Relaxed structures: R-3c LaAlO3(10-14) on Ia-3 Gd2O3(110)

2 cells of LaAlO3(10-14) on 1 of Gd2O3(110), with [12-3-1] along [1-1-1]; the film is strained by +0.3% and +0.2% in the plane and +0.0% along its normal. The learned potential PET-MAD placed the film on the substrate, for up to three pairs of terminations. DFT then relaxed up to 6 Å on each side of the interface, with the rest of the substrate held and the rest of the film rigid, and the same atoms of each slab alone.

The interface (28 Al, 40 Gd, 28 La and 144 O atoms), relaxed in r2SCAN+rVV10:
240
Lattice="9.281 0 0 -3.0936 8.7502 0 0 0 50.4" pbc="T T F"
O 3.855 2.333 6.822
O 0.876 4.303 6.756
Gd 4.344 0.209 6.955
O 6.716 5.975 6.987
O 2.48 7.079 7.035
Gd 1.564 2.264 7.13
Gd 4.66 6.597 7.145
O -0.645 2.017 7.327
Gd -1.237 4.229 7.292
O 2.286 0.023 7.356
Gd 1.751 5.41 8.449
O 5.322 0.85 8.738
O 4.087 5.288 8.726
Gd -1.749 7.345 8.739
O 5.312 7.934 8.663
Gd 4.469 3.035 8.83
O 2.132 3.162 9.03
O 6.683 3.417 8.961
O -0.466 5.474 8.974
Gd 7.563 1.28 9.061
O -0.739 8.64 10.374
O 2.097 6.539 10.454
Gd 4.433 6.73 10.499
O -0.471 2.337 10.631
Gd 4.632 0 10.725
Gd -1.538 4.38 10.713
O 6.663 6.421 10.773
Gd 1.75 2.035 10.939
O 4.095 2.215 10.948
O 6.93 0.077 11.031
Gd -1.353 7.519 12.313
O 6.676 3.268 12.384
O 4.104 5.64 12.397
O -0.489 5.319 12.479
Gd 7.928 1.368 12.55
O 2.084 3.5 12.622
Gd 1.741 5.743 12.55
O 0.856 0.821 12.716
O 0.856 7.937 12.704
Gd 4.447 3.418 12.788
O 3.95 8.743 14.125
Gd 7.54 4.512 14.207
O -2.355 6.801 14.22
O 3.833 1.873 14.35
Gd 1.547 2.188 14.445
Gd 4.641 6.563 14.445
O -0.739 2.502 14.539
O 2.355 6.324 14.67
Gd 1.741 8.613 14.682
O 5.331 4.383 14.764
Gd 7.928 0.957 16.102
O 2.238 3.554 16.173
O -0.856 5.189 16.186
O 1.01 0.875 16.268
Gd 4.447 3.007 16.339
Gd -1.741 7.382 16.339
O 0.489 7.807 16.411
O 5.699 1.107 16.505
O 5.177 7.485 16.493
Gd 1.353 5.606 16.577
O 5.448 4.3 17.914
O 8.271 2.14 18.009
Gd 1.353 2.325 17.996
O 2.605 6.7 18.139
Gd 4.641 0 18.234
Gd -1.547 4.375 18.234
O 3.582 2.05 18.328
Gd 4.835 6.426 18.471
O -2.083 6.61 18.459
O 0.739 4.45 18.553
Gd 4.84 3.147 19.885
O 1.013 1.252 19.973
O 0.478 7.637 19.961
O 5.699 0.933 20.058
Gd 7.92 1.36 20.089
Gd 1.753 5.737 20.123
O 5.183 7.869 20.21
O 7.048 3.567 20.279
O 3.965 5.196 20.303
Gd -1.747 7.806 20.339
O 0.894 4.349 21.695
Gd 4.453 0.113 21.804
O 3.798 2.388 21.751
O 6.916 6.249 21.934
Gd 1.544 2.194 22.058
Gd 4.6 6.56 22.091
O 2.357 6.852 22.088
O 8.526 1.956 22.186
Gd -1.328 4.234 22.288
O 2.239 0.002 22.411
O 5.382 0.784 23.726
Gd 1.807 5.321 23.672
Gd 4.426 2.949 23.829
O 4.164 5.197 23.836
Gd -1.781 7.27 23.772
O 5.288 7.898 23.867
Gd 7.5 1.264 23.954
O 6.68 3.461 23.983
O -0.427 5.456 24.042
O 2.031 3.086 24.098
O 2.283 6.614 25.54
O -0.567 2.15 25.607
O 3.969 2.059 25.819
O 6.964 6.503 25.782
La 4.648 6.453 26.04
La -1.42 4.355 26.174
La 1.714 2.255 26.522
La 4.815 -0.001 26.653
O 0.309 0.102 26.804
O 6.361 2.099 26.79
O 3.263 4.427 26.771
Al 1.692 5.606 26.922
O 0.077 6.607 26.853
Al 8.032 1.153 26.968
Al 4.764 3.193 26.982
Al -1.495 7.569 27.019
O 3.992 8.472 27.635
O 0.777 4.206 27.67
O 5.756 4.565 27.657
O 2.658 0.199 27.817
O 2.328 6.459 28.322
O 8.547 2.043 28.378
O 4.149 2.431 28.426
O -2.068 6.808 28.47
O 4.89 0.095 29.349
Al 3.274 1.146 29.409
O 1.684 2.194 29.413
Al 0.137 3.299 29.393
O -1.356 4.441 29.449
Al 6.351 5.503 29.375
Al 3.271 7.64 29.383
La 0.189 0.03 29.507
La 6.378 2.221 29.494
La 3.27 4.436 29.474
O 4.75 6.5 29.491
La 0.14 6.567 29.49
O 7.241 0.103 30.594
O 5.543 4.246 30.595
O 1.05 4.482 30.597
O -0.619 8.644 30.623
O 3.906 2.107 30.939
O -0.574 2.362 30.92
O -2.287 6.492 30.95
O 2.49 6.748 30.901
La 4.803 0.033 32.107
O 0.226 0.12 32.096
Al 7.898 1.123 32.108
O 6.288 2.126 32.118
La 1.71 2.219 32.108
Al 4.804 3.311 32.108
La -1.384 4.408 32.107
O 3.319 4.495 32.096
Al 1.71 5.499 32.108
O 0.1 6.502 32.118
La 4.804 6.594 32.108
Al -1.383 7.686 32.108
O 2.579 0.05 33.37
O 0.968 4.301 33.373
O 5.673 4.425 33.37
O 4.061 8.676 33.373
O -0.709 2.201 33.514
O 3.999 2.326 33.515
O 2.385 6.577 33.514
O -2.188 6.701 33.515
La 0.157 0.037 34.777
O 4.86 0.124 34.765
Al 3.251 1.128 34.777
O 1.641 2.131 34.787
La 6.344 2.223 34.778
Al 0.158 3.315 34.777
La 3.25 4.412 34.777
O -1.327 4.499 34.765
Al 6.345 5.503 34.777
O 4.735 6.506 34.787
La 0.157 6.598 34.778
Al 3.251 7.69 34.777
O 7.214 0.054 36.039
O 5.602 4.305 36.042
O 1.026 4.429 36.039
O -0.585 8.68 36.042
O 3.926 2.206 36.183
O -0.647 2.33 36.184
O -2.261 6.581 36.183
O 2.446 6.705 36.184
La 4.791 0.041 37.446
O 0.214 0.128 37.435
Al 7.886 1.132 37.447
La 1.698 2.227 37.447
Al 4.792 3.319 37.446
La -1.396 4.416 37.446
O 3.308 4.503 37.435
Al 1.699 5.507 37.447
La 4.792 6.602 37.447
Al -1.395 7.694 37.446
O 6.276 2.135 37.457
O 0.089 6.51 37.457
O 2.593 0.12 38.637
O 0.898 4.263 38.636
O 5.687 4.495 38.637
O 3.992 8.638 38.636
O -0.733 2.159 38.91
O 4.036 2.358 38.91
O 2.361 6.534 38.91
O -2.151 6.733 38.91
La 0.147 0.05 40.098
O 4.824 0.092 40.118
Al 3.242 1.134 40.119
O 1.657 2.176 40.131
La 6.328 2.226 40.096
Al 0.148 3.32 40.119
La 3.241 4.425 40.098
O -1.364 4.467 40.118
Al 6.335 5.509 40.119
La 0.14 6.601 40.096
O 4.751 6.551 40.131
Al 3.241 7.695 40.119
O 7.219 0.146 41.196
O 5.503 4.27 41.197
O 1.031 4.521 41.196
O -0.684 8.645 41.197
O 3.927 2.155 41.703
O -0.592 2.336 41.703
O -2.26 6.53 41.703
O 2.502 6.711 41.703
Al 7.756 0.962 42.705
Al 4.909 3.494 42.706
Al 1.569 5.337 42.705
Al -1.278 7.869 42.706
O 0.159 0.07 42.816
La 1.682 2.229 42.85
O 6.311 2.206 42.825
O 3.252 4.445 42.816
O 0.123 6.581 42.825
La 4.776 6.604 42.85
La 4.783 0.053 42.852
La -1.404 4.428 42.852
O 2.665 0.314 43.796
O 0.73 4.132 43.795
O 5.759 4.689 43.796
O 3.824 8.507 43.795

The strained slab of R-3c LaAlO3(10-14) alone (28 Al, 28 La and 84 O atoms), relaxed in r2SCAN+rVV10:
140
Lattice="9.281 0 0 -3.0936 8.7502 0 0 0 32" pbc="T T F"
O 3.846 1.938 6.976
O -0.416 2.478 6.976
O 6.94 6.313 6.976
O 2.678 6.853 6.976
O 0.192 0.035 7.95
La 4.822 0.017 7.907
La 1.723 2.197 7.904
La -1.365 4.392 7.907
O 3.286 4.411 7.95
La 4.817 6.572 7.904
O 6.35 2.181 7.959
O 0.163 6.556 7.959
Al 8.032 1.283 8.063
Al 4.691 3.126 8.064
Al 1.845 5.658 8.063
Al -1.497 7.501 8.064
O 2.579 0.096 9.053
O 0.907 4.282 9.052
O 5.672 4.471 9.053
O 4 8.657 9.053
O -0.712 2.091 9.574
O 4.104 2.353 9.574
O 2.382 6.466 9.574
O -2.083 6.728 9.574
O 4.848 0.069 10.627
O 1.683 2.156 10.643
O -1.34 4.444 10.627
O 4.777 6.532 10.643
La 0.179 0.021 10.669
Al 3.266 1.114 10.65
La 6.36 2.199 10.667
Al 0.17 3.299 10.651
La 3.272 4.396 10.669
Al 6.36 5.489 10.65
La 0.173 6.574 10.667
Al 3.263 7.674 10.651
O 7.243 0.094 11.851
O 5.562 4.258 11.851
O 1.056 4.469 11.851
O -0.626 8.633 11.851
O 3.912 2.124 12.137
O -0.577 2.361 12.137
O -2.275 6.499 12.137
O 2.517 6.737 12.137
La 4.807 0.025 13.33
O 0.23 0.113 13.319
Al 7.902 1.116 13.331
O 6.292 2.119 13.341
La 1.714 2.211 13.331
Al 4.808 3.304 13.331
La -1.38 4.401 13.33
O 3.324 4.488 13.319
Al 1.715 5.491 13.331
O 0.105 6.494 13.341
La 4.808 6.587 13.331
Al -1.379 7.679 13.331
O 2.583 0.043 14.593
O 0.972 4.294 14.596
O 5.677 4.418 14.593
O 4.066 8.669 14.596
O -0.704 2.194 14.737
O 4.003 2.319 14.738
O 2.389 6.57 14.737
O -2.184 6.694 14.738
La 0.161 0.03 16
O 4.864 0.117 15.989
Al 3.256 1.121 16
O 1.646 2.123 16.01
La 6.349 2.216 16.001
Al 0.162 3.308 16
La 3.255 4.405 16
O -1.323 4.492 15.989
Al 6.349 5.496 16
O 4.739 6.499 16.01
La 0.161 6.591 16.001
Al 3.256 7.683 16
O 7.218 0.047 17.262
O 5.606 4.298 17.265
O 1.031 4.422 17.262
O -0.581 8.673 17.265
O 3.93 2.199 17.407
O -0.643 2.323 17.407
O -2.257 6.574 17.407
O 2.451 6.698 17.407
La 4.795 0.034 18.669
O 0.218 0.121 18.658
Al 7.89 1.125 18.67
O 6.28 2.128 18.68
La 1.702 2.22 18.67
Al 4.796 3.312 18.67
La -1.392 4.409 18.669
O 3.312 4.496 18.658
Al 1.703 5.5 18.67
O 0.093 6.503 18.68
La 4.796 6.595 18.67
Al -1.391 7.687 18.67
O 2.597 0.113 19.86
O 0.903 4.256 19.86
O 5.691 4.488 19.86
O 3.996 8.631 19.86
O -0.728 2.152 20.133
O 4.04 2.351 20.133
O 2.365 6.527 20.133
O -2.147 6.726 20.133
La 0.152 0.043 21.321
O 4.828 0.085 21.341
Al 3.246 1.127 21.342
La 6.332 2.219 21.319
Al 0.152 3.312 21.342
La 3.245 4.418 21.321
O -1.359 4.46 21.341
Al 6.34 5.502 21.342
La 0.145 6.594 21.319
Al 3.246 7.688 21.342
O 1.661 2.169 21.354
O 4.755 6.544 21.354
O 7.223 0.139 22.419
O 5.508 4.263 22.421
O 1.036 4.514 22.419
O -0.68 8.638 22.421
O 3.932 2.148 22.926
O -0.587 2.329 22.927
O -2.256 6.523 22.926
O 2.506 6.704 22.927
Al 7.761 0.955 23.928
Al 4.914 3.486 23.929
Al 1.573 5.33 23.928
Al -1.274 7.862 23.929
O 0.163 0.062 24.039
O 6.315 2.199 24.049
O 3.256 4.438 24.039
O 0.128 6.574 24.049
La 4.788 0.046 24.075
La 1.687 2.222 24.073
La -1.4 4.421 24.075
La 4.78 6.597 24.073
O 2.67 0.307 25.019
O 0.734 4.125 25.018
O 5.763 4.681 25.019
O 3.828 8.5 25.018

The interface (28 Al, 40 Gd, 28 La and 144 O atoms), relaxed in r2SCAN+rVV10:
240
Lattice="9.281 0 0 -3.0936 8.7502 0 0 0 50.4" pbc="T T F"
O 5.227 0.868 6.663
Gd 1.771 5.185 6.735
O 5.501 8.121 6.702
O 3.972 5.198 6.781
Gd 4.447 2.975 6.929
O -0.416 5.6 6.893
Gd -1.784 7.336 6.933
O 2.098 3.131 7.007
Gd 7.387 1.198 7.085
O 6.569 3.303 7.069
Gd 4.451 6.703 8.282
O -0.764 8.646 8.261
O 2.084 6.516 8.403
Gd -1.507 4.33 8.519
O -0.491 2.303 8.555
Gd 1.518 8.736 8.583
O 6.686 6.398 8.69
O 6.862 0.111 8.928
Gd 1.705 2.024 8.863
O 4.056 2.179 8.93
O 6.68 3.291 10.326
O 4.108 5.671 10.303
Gd -1.333 7.495 10.285
O -0.475 5.331 10.415
Gd 7.919 1.392 10.492
Gd 1.743 5.739 10.5
O 2.074 3.516 10.563
O 0.834 7.917 10.648
O 0.865 0.794 10.663
Gd 4.456 3.443 10.722
O 3.95 8.743 12.012
Gd 7.54 4.512 12.094
O -2.355 6.801 12.106
O 3.833 1.873 12.237
Gd 1.547 2.188 12.331
Gd 4.641 6.563 12.331
O -0.739 2.502 12.426
O 2.355 6.324 12.556
Gd 1.741 8.613 12.569
O 5.331 4.383 12.65
Gd 7.928 0.957 13.988
O 2.238 3.554 14.06
O -0.856 5.189 14.072
O 1.01 0.875 14.154
Gd 4.447 3.007 14.226
Gd -1.741 7.382 14.226
O 0.489 7.807 14.297
O 5.699 1.107 14.392
O 5.177 7.485 14.379
Gd 1.353 5.606 14.463
O 5.448 4.3 15.801
O 8.271 2.14 15.895
Gd 1.353 2.325 15.882
O 2.605 6.7 16.026
Gd 4.641 0 16.12
Gd -1.547 4.375 16.12
O 3.582 2.05 16.214
O -2.083 6.61 16.345
O 0.739 4.45 16.439
Gd 4.835 6.426 16.358
Gd 4.835 3.144 17.777
O 0.489 7.643 17.849
O 5.699 0.943 17.943
O 1.01 1.265 17.861
Gd 7.928 1.368 18.015
Gd 1.741 5.743 18.015
O 5.177 7.875 18.086
O 7.043 3.562 18.168
O 3.95 5.196 18.181
Gd -1.741 7.794 18.252
O 0.848 4.367 19.574
Gd 4.441 0.15 19.678
O 3.846 2.429 19.697
O 6.932 6.248 19.828
Gd 1.551 2.188 19.885
Gd 4.655 6.558 19.914
O 2.372 6.896 19.991
O 8.535 1.935 20.138
Gd -1.343 4.225 20.116
O 2.219 0 20.233
Gd 1.789 5.358 21.562
O 5.327 0.857 21.672
O 4.134 5.248 21.72
O 5.324 7.909 21.713
Gd 4.442 3.016 21.859
O 2.142 3.136 21.901
O 6.663 3.441 21.875
Gd -1.746 7.373 21.864
O -0.472 5.485 21.958
Gd 7.554 1.221 22.106
O -0.702 8.717 23.258
O -0.402 2.429 23.379
O 2.138 6.568 23.373
Gd -1.488 4.354 23.524
Gd 4.415 6.747 23.485
Gd 1.532 8.672 23.61
Gd 1.716 1.962 23.7
O 6.686 6.342 23.923
O 6.944 0.12 24.12
O 4.018 2.342 24.097
O 4.679 0.059 25.819
O -1.35 4.484 25.779
O 4.557 6.645 25.763
O 1.575 2.462 25.867
La 6.869 6.551 26.309
La 3.885 2.216 26.505
La 6.923 0.023 26.567
O 2.244 0.042 26.776
O 8.359 2.04 26.838
O 5.433 4.387 26.779
O 2.123 6.384 26.919
Al 0.793 1.221 27.012
Al 7.038 3.395 26.985
La 0.727 4.383 27.025
Al 3.864 5.57 27.014
Al 0.771 7.76 27.02
O 3.085 4.177 27.943
O 6.117 8.57 27.906
O 6.021 2.165 27.984
O -0.248 6.563 27.994
O 1.326 2.14 28.446
O 7.738 4.243 28.37
O 4.457 6.474 28.413
O 1.467 8.639 28.382
La 2.275 0.001 29.523
O 6.994 0.126 29.524
Al 5.355 1.111 29.498
Al 2.315 3.287 29.544
La 5.393 4.39 29.527
O 0.847 4.548 29.506
Al -0.852 5.512 29.528
Al 5.387 7.673 29.474
O 3.772 2.13 29.582
La 8.421 2.172 29.613
O 6.85 6.501 29.61
La 2.305 6.636 29.625
O 0.09 0.083 30.734
O 3.197 4.45 30.747
O 6.101 2.28 30.832
O -0.09 6.658 30.838
O -1.491 4.365 30.898
O 1.597 8.749 30.907
O 1.508 2.375 31.006
O 4.591 6.743 30.991
La 6.922 0.034 32.209
O 2.347 0.123 32.219
Al 0.736 1.127 32.209
O 8.406 2.133 32.197
La 3.826 2.221 32.208
Al 6.923 3.315 32.209
La 0.734 4.409 32.209
O 5.441 4.499 32.219
Al 3.829 5.503 32.209
O 2.218 6.508 32.197
La 6.92 6.596 32.208
Al 0.736 7.69 32.209
O 4.711 0.039 33.474
O 3.068 4.312 33.471
O -1.476 4.414 33.474
O 6.162 8.687 33.471
O 1.396 2.215 33.616
O 6.132 2.319 33.615
O 4.49 6.59 33.616
O -0.056 6.694 33.615
La 2.275 0.038 34.879
O 6.982 0.128 34.888
Al 5.37 1.132 34.878
O 3.759 2.137 34.866
La 8.461 2.225 34.878
Al 2.277 3.319 34.878
La 5.369 4.413 34.879
O 0.794 4.503 34.888
Al -0.817 5.507 34.878
O 6.853 6.512 34.866
La 2.274 6.601 34.878
Al 5.37 7.694 34.878
O 0.065 0.043 36.143
O 7.703 4.316 36.14
O 3.158 4.419 36.143
O 1.516 8.691 36.14
O 6.031 2.219 36.285
O 1.485 2.324 36.284
O -0.156 6.594 36.285
O 4.579 6.699 36.284
La 6.91 0.042 37.548
Al 0.724 1.136 37.547
O 8.394 2.141 37.536
La 3.815 2.23 37.547
Al 6.911 3.323 37.548
La 0.723 4.417 37.548
Al 3.818 5.511 37.547
O 2.207 6.516 37.536
La 6.908 6.605 37.547
Al 0.724 7.698 37.548
O 2.335 0.132 37.558
O 5.429 4.507 37.558
O 4.719 0.097 38.755
O -1.468 4.472 38.755
O 1.44 2.273 38.865
O 3.094 4.374 38.878
O 4.533 6.648 38.865
O -3.093 8.749 38.878
O 6.142 2.351 38.985
O -0.045 6.726 38.985
La 2.232 0.032 40.215
O 6.97 0.13 40.212
Al 5.369 1.141 40.219
O 3.779 2.176 40.227
La 8.45 2.2 40.178
Al 2.264 3.323 40.218
La 5.326 4.407 40.215
O 0.782 4.505 40.212
Al -0.818 5.517 40.219
La 2.263 6.576 40.178
O 6.873 6.552 40.227
Al 5.358 7.698 40.218
O 7.648 4.266 41.334
O 1.461 8.641 41.334
O 1.401 2.204 41.405
O 4.495 6.579 41.405
O 6.052 2.175 41.742
O 3.056 4.369 41.66
O -0.135 6.55 41.742
O 6.15 8.744 41.66
Al 0.808 1.278 42.829
Al 7.002 3.437 42.805
Al 3.902 5.654 42.829
Al 0.814 7.812 42.805
La 0.683 4.363 42.927
La 3.777 8.738 42.927
O 8.361 2.083 42.996
La 3.76 2.163 42.956
O 5.31 4.361 42.958
O 2.174 6.458 42.996
La 6.853 6.538 42.956
O -0.877 8.736 42.958
O 4.772 0.284 43.874
O 1.671 2.498 43.922
O -1.415 4.659 43.874
O 4.765 6.873 43.922

The strained slab of R-3c LaAlO3(10-14) alone (28 Al, 28 La and 84 O atoms), relaxed in r2SCAN+rVV10:
140
Lattice="9.281 0 0 -3.0936 8.7502 0 0 0 32" pbc="T T F"
O 4.82 0.303 6.954
O 1.706 2.49 7.002
O -1.367 4.678 6.954
O 4.8 6.865 7.002
La 6.923 0.016 7.926
O 8.394 2.101 7.874
La 3.829 2.187 7.892
La 0.736 4.391 7.926
O 5.368 4.362 7.926
O 2.207 6.476 7.874
La 6.923 6.562 7.892
O -0.819 8.737 7.926
Al 7.066 3.468 8.043
Al 0.879 7.843 8.043
Al 0.844 1.28 8.065
Al 3.938 5.656 8.065
O 3.059 4.333 9.119
O 6.152 8.708 9.119
O 6.132 2.229 9.19
O -0.056 6.604 9.19
O 1.396 2.163 9.539
O 7.742 4.316 9.469
O 4.49 6.538 9.539
O 1.554 8.691 9.469
La 2.312 0.024 10.649
O 3.818 2.187 10.619
Al 2.317 3.342 10.649
La 5.406 4.399 10.649
O 6.911 6.562 10.619
Al 5.41 7.717 10.649
O 7.022 0.147 10.666
Al 5.404 1.142 10.651
La 8.474 2.226 10.69
O 0.835 4.522 10.666
Al -0.784 5.517 10.651
La 2.286 6.601 10.69
O 0.123 0.096 11.879
O 3.217 4.471 11.879
O 4.688 0.026 12.009
O 6.112 2.292 11.984
O -1.5 4.401 12.009
O -0.076 6.667 11.983
O 1.561 2.379 12.118
O 4.654 6.754 12.118
O 2.376 0.147 13.34
La 6.951 0.057 13.331
Al 0.765 1.151 13.33
La 3.856 2.244 13.33
O 8.435 2.156 13.319
Al 6.952 3.338 13.33
La 0.764 4.432 13.331
O 5.47 4.522 13.34
Al 3.858 5.526 13.33
O 2.247 6.531 13.319
La -2.332 6.62 13.33
Al 0.765 7.713 13.33
O 4.74 0.062 14.595
O 3.098 4.335 14.592
O -1.447 4.438 14.595
O 6.191 8.71 14.592
O 1.425 2.238 14.737
O 6.161 2.342 14.737
O 4.519 6.613 14.737
O -0.027 6.718 14.737
La 2.304 0.061 16
O 7.011 0.151 16.01
Al 5.399 1.155 16
La -0.791 2.248 15.999
O 3.788 2.16 15.988
Al 2.306 3.342 16
La 5.398 4.436 16
O 0.823 4.526 16.01
Al -0.788 5.53 16
O 6.882 6.535 15.988
La 2.303 6.624 15.999
Al 5.4 7.717 16
O 0.094 0.067 17.265
O 7.732 4.339 17.261
O 3.188 4.442 17.265
O 1.545 8.714 17.261
O 6.06 2.242 17.407
O 1.514 2.347 17.406
O -0.127 6.617 17.407
O 4.608 6.722 17.406
La 6.939 0.065 18.669
O 2.365 0.155 18.679
Al 0.753 1.159 18.669
O 8.423 2.164 18.657
La 3.844 2.253 18.669
Al 6.94 3.346 18.669
La 0.752 4.44 18.669
O 5.458 4.53 18.679
Al 3.847 5.534 18.669
O 2.236 6.539 18.657
La -2.344 6.628 18.669
Al 0.753 7.721 18.669
O 4.748 0.12 19.877
O -1.439 4.495 19.877
O 0.029 0.022 19.999
O 1.469 2.296 19.987
O 3.123 4.397 19.999
O 4.562 6.671 19.987
O 6.171 2.374 20.107
O -0.016 6.75 20.107
La 2.261 0.055 21.336
O 6.999 0.153 21.334
Al 5.399 1.165 21.341
O 3.808 2.2 21.348
La 8.479 2.224 21.299
Al 2.293 3.346 21.34
La 5.355 4.43 21.336
O 0.811 4.529 21.334
Al -0.789 5.54 21.341
La 2.292 6.599 21.299
O 6.902 6.575 21.348
Al 5.387 7.721 21.34
O 1.43 2.227 22.526
O 7.678 4.289 22.455
O 4.524 6.602 22.526
O 1.49 8.664 22.455
O 9.273 0.017 22.782
O 3.085 4.393 22.782
O 6.081 2.198 22.864
O -0.106 6.574 22.864
Al 7.031 3.46 23.927
Al 0.843 7.835 23.927
La 6.899 0.011 24.048
Al 0.837 1.302 23.951
La 0.712 4.386 24.048
Al 3.931 5.677 23.951
O 2.246 0.009 24.079
O 8.39 2.106 24.118
La 3.789 2.186 24.078
O 5.34 4.384 24.079
O 2.203 6.481 24.118
La 6.882 6.561 24.078
O 4.801 0.307 24.996
O 1.7 2.521 25.044
O -1.386 4.682 24.996
O 4.794 6.896 25.044
